Relaxed structures from a DFT study of Hf on Cu's site at the 1/2⟨110⟩ 60° dislocation in Cu (Fm-3m)

They can include metastable forms and reference structures, such as a clean host or a free molecule. Learned potentials proposed many of the starting structures, and made any amorphous part.

The defect in the dipole's cell (Cu629Hf), relaxed in PBEsol with the first 420 atoms held:
630
Lattice="38.3183 0 -0.6299 1.134 24.7042 0.6525 0 0 7.559" pbc="T T T"
Cu 37.302 9.267 -0.253
Cu 34.447 11.239 -0.177
Cu 31.819 0.883 -0.057
Cu 28.772 2.868 -0.083
Cu 25.798 4.902 -0.086
Cu 21.376 4.965 -0.121
Cu 16.905 5.121 -0.135
Cu 22.924 6.986 -0.073
Cu 27.272 6.958 -0.053
Cu 31.613 7.018 -0.056
Cu 18.603 7.118 -0.092
Cu 35.933 7.139 -0.117
Cu 33.022 9.123 -0.106
Cu 30.176 11.139 -0.064
Cu 31.607 13.244 -0.091
Cu 36.321 1.027 0.007
Cu 33.232 2.956 -0.027
Cu 37.722 3.107 0.033
Cu 30.205 4.933 -0.049
Cu 34.618 5.036 -0.019
Cu 24.434 9.028 -0.037
Cu 28.729 9.04 -0.048
Cu 20.152 9.137 -0.045
Cu 1.882 7.311 0.271
Cu 33.239 19.514 0.436
Cu 31.522 23.528 0.525
Cu 34.638 21.572 0.59
Cu 36.044 23.65 0.636
Cu 2.519 1.179 0.718
Cu 0.779 5.183 0.729
Cu 37.773 19.651 0.664
Cu 39.147 21.733 0.676
Cu 3.948 3.23 0.837
Cu 36.519 17.538 0.844
Cu 7.054 1.239 0.867
Cu 38.01 13.446 0.908
Cu 11.574 1.232 0.953
Cu 8.514 3.272 1.002
Cu 5.376 5.264 1.049
Cu 36.582 11.314 0.997
Cu 35.155 15.408 1.004
Cu 13.071 3.241 1.051
Cu 19.151 5.034 1.129
Cu 14.624 5.216 1.125
Cu 9.965 5.306 1.124
Cu 38.073 7.225 1.056
Cu 35.164 9.186 1.094
Cu 33.741 13.292 1.095
Cu 29.57 0.842 1.157
Cu 34.068 0.947 1.237
Cu 31.001 2.902 1.207
Cu 23.59 4.921 1.154
Cu 28.002 4.907 1.194
Cu 32.408 4.977 1.225
Cu 20.756 7.04 1.176
Cu 25.098 6.959 1.198
Cu 29.444 6.98 1.209
Cu 33.777 7.071 1.185
Cu 16.478 7.215 1.163
Cu 8.213 7.37 1.197
Cu 12.332 7.409 1.169
Cu 26.582 9.021 1.222
Cu 22.288 9.067 1.22
Cu 30.876 9.075 1.191
Cu 18.027 9.23 1.212
Cu 13.807 9.441 1.219
Cu 9.595 9.493 1.25
Cu 28.043 11.108 1.226
Cu 32.311 11.181 1.15
Cu 32.265 17.403 1.168
Cu 35.471 3.026 1.258
Cu 36.843 5.107 1.274
Cu 5.38 9.435 1.33
Cu 6.79 11.538 1.327
Cu 15.279 11.455 1.26
Cu 11.032 11.574 1.276
Cu 8.23 13.638 1.325
Cu 12.496 13.624 1.302
Cu 9.696 15.72 1.333
Cu 6.839 17.767 1.347
Cu 3.883 19.775 1.335
Cu 2.234 23.81 1.326
Cu 4.005 7.338 1.35
Cu 2.533 11.462 1.442
Cu 3.964 13.57 1.393
Cu 1.111 15.571 1.445
Cu 5.401 15.675 1.358
Cu 2.503 17.683 1.365
Cu 11.186 17.778 1.36
Cu 8.288 19.837 1.367
Cu 5.296 21.849 1.355
Cu 9.753 21.882 1.421
Cu 6.732 23.905 1.412
Cu 1.119 9.351 1.524
Cu 11.227 23.913 1.505
Cu 32.362 21.517 1.75
Cu 0.26 1.11 1.93
Cu 35.528 19.575 1.856
Cu 36.899 21.653 1.904
Cu 33.785 23.576 1.852
Cu 38.3 23.733 1.927
Cu 1.669 3.186 1.986
Cu 38.663 17.619 2.031
Cu 4.785 1.219 2.052
Cu 9.318 1.248 2.18
Cu 6.231 3.251 2.2
Cu 3.078 5.236 2.17
Cu 38.716 11.397 2.162
Cu 37.29 15.494 2.156
Cu 34.39 17.446 2.242
Cu 10.794 3.279 2.294
Cu 37.302 9.267 2.267
Cu 34.447 11.239 2.343
Cu 35.876 13.363 2.262
Cu 28.772 2.868 2.437
Cu 25.798 4.902 2.434
Cu 21.376 4.965 2.399
Cu 16.905 5.121 2.384
Cu 7.662 5.286 2.365
Cu 12.299 5.29 2.387
Cu 22.924 6.986 2.447
Cu 18.603 7.118 2.427
Cu 35.933 7.139 2.403
Cu 14.389 7.326 2.424
Cu 10.282 7.41 2.438
Cu 33.022 9.123 2.414
Cu 31.607 13.244 2.429
Cu 33.018 15.344 2.383
Cu 31.819 0.883 2.463
Cu 36.321 1.027 2.526
Cu 33.232 2.956 2.492
Cu 30.205 4.933 2.47
Cu 34.618 5.036 2.501
Cu 27.272 6.958 2.466
Cu 31.613 7.018 2.463
Cu 6.117 7.343 2.503
Cu 24.434 9.028 2.483
Cu 28.729 9.04 2.472
Cu 20.152 9.137 2.475
Cu 15.915 9.339 2.473
Cu 7.49 9.461 2.54
Cu 11.7 9.499 2.49
Cu 30.176 11.139 2.456
Cu 13.156 11.537 2.525
Cu 37.722 3.107 2.552
Cu 4.665 11.505 2.634
Cu 8.911 11.566 2.556
Cu 6.098 13.609 2.611
Cu 10.362 13.648 2.569
Cu 7.548 15.706 2.6
Cu 11.843 15.705 2.593
Cu 4.669 17.732 2.61
Cu 9.011 17.784 2.611
Cu 1.675 19.72 2.579
Cu 6.086 19.815 2.609
Cu 10.493 19.836 2.647
Cu 3.066 21.799 2.589
Cu 7.524 21.876 2.647
Cu 4.482 23.87 2.623
Cu 3.256 9.406 2.669
Cu 1.828 13.517 2.715
Cu 3.254 15.63 2.651
Cu 8.982 23.918 2.724
Cu 1.882 7.311 2.79
Cu 33.239 19.514 2.956
Cu 31.522 23.528 3.045
Cu 34.638 21.572 3.11
Cu 2.519 1.179 3.238
Cu 0.779 5.183 3.249
Cu 37.773 19.651 3.183
Cu 39.147 21.733 3.195
Cu 36.044 23.65 3.156
Cu 7.054 1.239 3.387
Cu 3.948 3.23 3.357
Cu 38.01 13.446 3.427
Cu 36.519 17.538 3.364
Cu 11.574 1.232 3.472
Cu 8.514 3.272 3.521
Cu 36.582 11.314 3.517
Cu 35.155 15.408 3.524
Cu 13.071 3.241 3.571
Cu 19.151 5.034 3.649
Cu 14.624 5.216 3.644
Cu 5.376 5.264 3.569
Cu 9.965 5.306 3.644
Cu 38.073 7.225 3.576
Cu 35.164 9.186 3.614
Cu 33.741 13.292 3.615
Cu 29.57 0.842 3.676
Cu 31.001 2.902 3.727
Cu 23.59 4.921 3.674
Cu 28.002 4.907 3.713
Cu 32.408 4.977 3.744
Cu 20.756 7.04 3.696
Cu 25.098 6.959 3.718
Cu 29.444 6.98 3.729
Cu 33.777 7.071 3.705
Cu 16.478 7.215 3.683
Cu 8.213 7.37 3.717
Cu 12.332 7.409 3.689
Cu 26.582 9.021 3.741
Cu 22.288 9.067 3.739
Cu 30.876 9.075 3.711
Cu 18.027 9.23 3.732
Cu 13.807 9.441 3.739
Cu 28.043 11.108 3.746
Cu 32.311 11.181 3.669
Cu 32.265 17.403 3.688
Cu 34.068 0.947 3.757
Cu 35.471 3.026 3.777
Cu 36.843 5.107 3.793
Cu 5.38 9.435 3.849
Cu 9.595 9.493 3.769
Cu 6.79 11.538 3.847
Cu 15.279 11.455 3.779
Cu 11.032 11.574 3.796
Cu 8.23 13.638 3.844
Cu 12.496 13.624 3.822
Cu 2.234 23.81 3.846
Cu 4.005 7.338 3.87
Cu 3.964 13.57 3.913
Cu 5.401 15.675 3.878
Cu 9.696 15.72 3.853
Cu 2.503 17.683 3.885
Cu 6.839 17.767 3.866
Cu 11.186 17.778 3.88
Cu 3.883 19.775 3.854
Cu 8.288 19.837 3.887
Cu 5.296 21.849 3.875
Cu 9.753 21.882 3.941
Cu 6.732 23.905 3.932
Cu 1.119 9.351 4.043
Cu 2.533 11.462 3.961
Cu 1.111 15.571 3.965
Cu 11.227 23.913 4.024
Cu 32.362 21.517 4.27
Cu 0.26 1.11 4.449
Cu 35.528 19.575 4.376
Cu 36.899 21.653 4.424
Cu 33.785 23.576 4.372
Cu 38.3 23.733 4.447
Cu 1.669 3.186 4.505
Cu 38.663 17.619 4.55
Cu 4.785 1.219 4.571
Cu 9.318 1.248 4.7
Cu 6.231 3.251 4.719
Cu 3.078 5.236 4.69
Cu 38.716 11.397 4.681
Cu 37.29 15.494 4.676
Cu 10.794 3.279 4.814
Cu 37.302 9.267 4.786
Cu 35.876 13.363 4.781
Cu 34.39 17.446 4.762
Cu 21.376 4.965 4.919
Cu 16.905 5.121 4.904
Cu 7.662 5.286 4.885
Cu 12.299 5.29 4.907
Cu 18.603 7.118 4.947
Cu 35.933 7.139 4.922
Cu 14.389 7.326 4.943
Cu 33.022 9.123 4.934
Cu 34.447 11.239 4.862
Cu 31.607 13.244 4.948
Cu 33.018 15.344 4.902
Cu 31.819 0.883 4.982
Cu 36.321 1.027 5.046
Cu 28.772 2.868 4.956
Cu 33.232 2.956 5.012
Cu 25.798 4.902 4.953
Cu 30.205 4.933 4.99
Cu 34.618 5.036 5.02
Cu 22.924 6.986 4.966
Cu 27.272 6.958 4.986
Cu 31.613 7.018 4.983
Cu 6.117 7.343 5.022
Cu 10.282 7.41 4.958
Cu 24.434 9.028 5.003
Cu 28.729 9.04 4.992
Cu 20.152 9.137 4.994
Cu 15.915 9.339 4.992
Cu 11.7 9.499 5.01
Cu 30.176 11.139 4.975
Cu 13.156 11.537 5.045
Cu 37.722 3.107 5.072
Cu 7.49 9.461 5.06
Cu 8.911 11.566 5.076
Cu 6.098 13.609 5.131
Cu 10.362 13.648 5.089
Cu 7.548 15.706 5.12
Cu 11.843 15.705 5.113
Cu 4.669 17.732 5.129
Cu 9.011 17.784 5.13
Cu 1.675 19.72 5.099
Cu 6.086 19.815 5.129
Cu 3.066 21.799 5.109
Cu 4.482 23.87 5.142
Cu 3.256 9.406 5.188
Cu 4.665 11.505 5.153
Cu 1.828 13.517 5.234
Cu 3.254 15.63 5.17
Cu 10.493 19.836 5.167
Cu 7.524 21.876 5.167
Cu 8.982 23.918 5.244
Cu 1.882 7.311 5.31
Cu 33.239 19.514 5.476
Cu 34.638 21.571 5.63
Cu 31.522 23.528 5.564
Cu 37.773 19.651 5.703
Cu 39.147 21.733 5.715
Cu 36.044 23.65 5.675
Cu 2.519 1.179 5.758
Cu 0.779 5.183 5.768
Cu 7.054 1.239 5.907
Cu 3.948 3.23 5.877
Cu 38.01 13.446 5.947
Cu 36.519 17.538 5.883
Cu 11.574 1.232 5.992
Cu 8.514 3.272 6.041
Cu 36.582 11.314 6.036
Cu 35.155 15.408 6.043
Cu 13.071 3.241 6.09
Cu 5.376 5.264 6.088
Cu 38.073 7.225 6.096
Cu 35.164 9.186 6.133
Cu 33.741 13.292 6.134
Cu 29.57 0.842 6.196
Cu 31.001 2.902 6.247
Cu 23.59 4.921 6.194
Cu 28.002 4.907 6.233
Cu 19.151 5.034 6.168
Cu 14.624 5.216 6.164
Cu 9.965 5.306 6.164
Cu 20.756 7.04 6.215
Cu 25.098 6.959 6.237
Cu 29.444 6.98 6.249
Cu 33.777 7.071 6.224
Cu 16.478 7.215 6.202
Cu 8.213 7.37 6.236
Cu 12.332 7.409 6.209
Cu 30.876 9.075 6.231
Cu 32.311 11.181 6.189
Cu 32.265 17.403 6.207
Cu 34.068 0.947 6.277
Cu 35.471 3.026 6.297
Cu 32.408 4.977 6.264
Cu 36.843 5.107 6.313
Cu 26.582 9.021 6.261
Cu 22.288 9.067 6.259
Cu 18.027 9.23 6.251
Cu 13.807 9.441 6.258
Cu 9.595 9.493 6.289
Cu 28.043 11.108 6.265
Cu 15.279 11.455 6.299
Cu 11.032 11.574 6.316
Cu 12.496 13.624 6.342
Cu 4.005 7.338 6.389
Cu 5.38 9.435 6.369
Cu 6.79 11.538 6.367
Cu 3.964 13.57 6.433
Cu 8.23 13.638 6.364
Cu 5.401 15.675 6.397
Cu 9.696 15.72 6.373
Cu 2.503 17.683 6.404
Cu 6.839 17.767 6.386
Cu 11.186 17.778 6.4
Cu 3.883 19.775 6.374
Cu 8.288 19.837 6.406
Cu 5.296 21.849 6.395
Cu 2.234 23.81 6.365
Cu 2.533 11.462 6.481
Cu 1.111 15.571 6.484
Cu 9.753 21.882 6.461
Cu 6.732 23.905 6.452
Cu 11.227 23.913 6.544
Cu 1.119 9.351 6.563
Cu 32.362 21.517 6.789
Cu 35.528 19.575 6.895
Cu 36.899 21.653 6.944
Cu 33.785 23.576 6.892
Cu 0.26 1.11 6.969
Cu 1.669 3.186 7.025
Cu 38.3 23.733 6.966
Cu 4.785 1.219 7.091
Cu 38.663 17.619 7.07
Cu 9.318 1.248 7.22
Cu 6.231 3.251 7.239
Cu 3.078 5.236 7.209
Cu 38.716 11.397 7.201
Cu 37.29 15.494 7.196
Cu 10.794 3.279 7.334
Cu 35.876 13.363 7.301
Cu 34.39 17.446 7.281
Cu 7.662 5.286 7.405
Cu 12.299 5.29 7.426
Cu 33.018 15.344 7.422
Cu 6.117 7.343 7.542
Cu 14.389 7.326 7.463
Cu 10.282 7.41 7.478
Cu 15.915 9.339 7.512
Cu 11.7 9.499 7.53
Cu 7.49 9.461 7.58
Cu 13.156 11.537 7.565
Cu 8.911 11.566 7.595
Cu 10.362 13.648 7.61
Cu 7.548 15.706 7.64
Cu 11.843 15.705 7.633
Cu 4.669 17.732 7.649
Cu 1.675 19.72 7.619
Cu 6.086 19.815 7.648
Cu 3.066 21.799 7.628
Cu 3.256 9.406 7.708
Cu 4.665 11.505 7.673
Cu 6.098 13.609 7.651
Cu 3.254 15.63 7.69
Cu 9.011 17.784 7.651
Cu 10.493 19.836 7.686
Cu 7.524 21.876 7.688
Cu 4.482 23.87 7.662
Cu 1.828 13.517 7.754
Cu 8.982 23.918 7.763
Cu 18.337 0.998 -0.259
Cu 22.837 0.855 -0.22
Cu 19.851 2.974 -0.179
Cu 27.327 0.833 -0.149
Cu 24.317 2.872 -0.143
Cu 21.647 11.146 -0.005
Cu 25.914 11.095 -0.016
Cu 23.121 13.166 0.028
Cu 27.36 13.185 -0.007
Cu 28.775 15.287 0.005
Cu 30.151 17.394 0.033
Cu 24.563 15.246 0.057
Cu 25.955 17.358 0.108
Cu 21.834 17.237 0.171
Cu 24.188 19.462 0.191
Cu 28.682 19.461 0.209
Cu 25.578 21.496 0.29
Cu 20.948 21.6 0.275
Cu 22.486 23.557 0.343
Cu 30.095 21.497 0.389
Cu 27.011 23.514 0.403
Cu 20.589 0.907 1.019
Cu 16.079 1.095 0.986
Cu 25.072 0.825 1.069
Cu 22.088 2.905 1.095
Cu 26.543 2.859 1.147
Cu 17.6 3.066 1.065
Cu 29.48 13.209 1.219
Cu 30.89 15.309 1.21
Cu 23.784 11.095 1.25
Cu 19.515 11.237 1.255
Cu 20.988 13.232 1.294
Cu 25.242 13.169 1.275
Cu 16.747 13.469 1.299
Cu 22.467 15.201 1.348
Cu 26.666 15.267 1.296
Cu 18.231 15.484 1.342
Cu 13.982 15.659 1.337
Cu 23.895 17.328 1.378
Cu 28.043 17.381 1.35
Cu 19.767 17.495 1.391
Cu 15.511 17.684 1.381
Cu 17.112 19.691 1.436
Cu 12.695 19.812 1.404
Cu 26.428 19.448 1.45
Cu 21.688 19.463 1.476
Cu 30.953 19.479 1.538
Cu 23.235 21.459 1.511
Cu 18.678 21.672 1.496
Cu 14.205 21.825 1.469
Cu 15.707 23.82 1.549
Cu 27.825 21.485 1.585
Cu 24.726 23.495 1.626
Cu 20.207 23.649 1.59
Cu 29.261 23.512 1.716
Cu 13.825 1.18 2.232
Cu 22.829 0.843 2.298
Cu 18.327 1.017 2.258
Cu 19.852 2.971 2.34
Cu 15.341 3.159 2.321
Cu 27.318 0.825 2.369
Cu 24.315 2.868 2.376
Cu 21.647 11.148 2.515
Cu 25.914 11.092 2.503
Cu 17.395 11.348 2.516
Cu 23.127 13.148 2.55
Cu 27.359 13.186 2.512
Cu 28.773 15.288 2.524
Cu 18.864 13.355 2.556
Cu 14.624 13.56 2.56
Cu 24.568 15.245 2.579
Cu 20.342 15.349 2.596
Cu 16.112 15.583 2.6
Cu 21.848 17.319 2.643
Cu 25.954 17.357 2.633
Cu 30.152 17.394 2.551
Cu 17.654 17.603 2.647
Cu 13.352 17.744 2.631
Cu 24.079 19.435 2.689
Cu 28.697 19.46 2.726
Cu 19.364 19.601 2.69
Cu 14.893 19.763 2.68
Cu 16.436 21.757 2.743
Cu 11.978 21.866 2.71
Cu 25.524 21.459 2.807
Cu 20.947 21.557 2.764
Cu 17.953 23.738 2.822
Cu 13.465 23.883 2.792
Cu 30.094 21.497 2.908
Cu 22.472 23.531 2.862
Cu 26.987 23.495 2.921
Cu 20.588 0.911 3.539
Cu 16.079 1.095 3.507
Cu 25.07 0.824 3.587
Cu 22.087 2.907 3.613
Cu 17.601 3.064 3.591
Cu 26.543 2.859 3.664
Cu 29.48 13.21 3.738
Cu 30.889 15.31 3.73
Cu 23.784 11.093 3.775
Cu 19.515 11.238 3.775
Cu 20.987 13.235 3.812
Cu 25.243 13.168 3.794
Cu 16.747 13.469 3.818
Cu 22.466 15.213 3.836
Cu 26.668 15.266 3.819
Cu 18.232 15.484 3.859
Cu 13.982 15.659 3.857
Cu 23.896 17.325 3.904
Cu 28.045 17.38 3.869
Cu 19.766 17.493 3.907
Cu 15.511 17.684 3.901
Cu 21.684 19.449 3.893
Cu 26.437 19.445 3.943
Cu 17.113 19.691 3.942
Cu 12.695 19.813 3.928
Cu 18.678 21.675 4.006
Cu 14.204 21.825 3.99
Cu 30.952 19.479 4.062
Cu 23.224 21.449 4.056
Cu 27.829 21.484 4.099
Cu 24.722 23.492 4.143
Cu 20.201 23.667 4.082
Cu 15.707 23.82 4.07
Cu 29.264 23.512 4.234
Cu 22.832 0.857 4.816
Cu 18.335 1 4.78
Cu 13.826 1.179 4.752
Cu 15.341 3.159 4.84
Cu 27.327 0.832 4.887
Cu 24.316 2.873 4.895
Cu 19.851 2.974 4.86
Cu 21.647 11.147 5.034
Cu 25.914 11.095 5.023
Cu 17.395 11.346 5.035
Cu 27.36 13.186 5.033
Cu 28.775 15.287 5.044
Cu 23.121 13.168 5.067
Cu 18.861 13.348 5.075
Cu 14.624 13.561 5.079
Cu 24.564 15.243 5.1
Cu 20.331 15.325 5.115
Cu 16.113 15.583 5.119
Cu 21.837 17.248 5.118
Cu 30.151 17.394 5.071
Cu 25.956 17.357 5.156
Cu 17.653 17.6 5.169
Cu 13.352 17.744 5.151
Cu 24.202 19.453 5.186
Cu 28.684 19.461 5.246
Cu 19.352 19.605 5.191
Cu 14.908 19.763 5.2
Cu 20.936 21.623 5.247
Cu 11.977 21.867 5.23
Cu 25.581 21.49 5.32
Cu 16.441 21.756 5.264
Cu 17.958 23.733 5.345
Cu 13.467 23.883 5.312
Cu 30.097 21.497 5.427
Cu 27.012 23.511 5.437
Cu 22.48 23.561 5.381
Cu 16.08 1.095 6.026
Cu 20.59 0.915 6.06
Cu 25.096 0.852 6.108
Cu 22.088 2.908 6.135
Cu 17.603 3.06 6.108
Cu 26.552 2.869 6.185
Cu 30.891 15.309 6.25
Cu 23.783 11.1 6.291
Cu 19.516 11.237 6.294
Cu 20.988 13.231 6.332
Cu 25.241 13.169 6.314
Cu 29.481 13.21 6.258
Cu 16.742 13.463 6.338
Cu 26.666 15.267 6.338
Cu 22.459 15.225 6.372
Cu 18.223 15.47 6.38
Cu 13.983 15.659 6.376
Cu 23.873 17.346 6.421
Cu 28.047 17.379 6.389
Cu 19.769 17.473 6.426
Cu 15.51 17.684 6.42
Cu 12.699 19.813 6.446
Hf 21.782 19.473 6.463
Cu 26.437 19.452 6.478
Cu 17.128 19.69 6.469
Cu 18.698 21.665 6.532
Cu 14.204 21.826 6.509
Cu 30.947 19.479 6.58
Cu 27.837 21.49 6.622
Cu 23.353 21.567 6.565
Cu 20.217 23.646 6.619
Cu 15.71 23.819 6.589
Cu 24.783 23.557 6.666
Cu 29.267 23.515 6.755
Cu 13.825 1.179 7.271
Cu 15.34 3.159 7.36
Cu 17.394 11.346 7.556
Cu 18.861 13.346 7.596
Cu 14.625 13.562 7.6
Cu 20.33 15.322 7.638
Cu 16.113 15.585 7.641
Cu 17.654 17.601 7.686
Cu 13.352 17.745 7.671
Cu 19.352 19.604 7.749
Cu 14.908 19.763 7.719
Cu 11.977 21.867 7.75
Cu 16.442 21.756 7.78
Cu 13.467 23.883 7.831
Cu 17.959 23.733 7.861
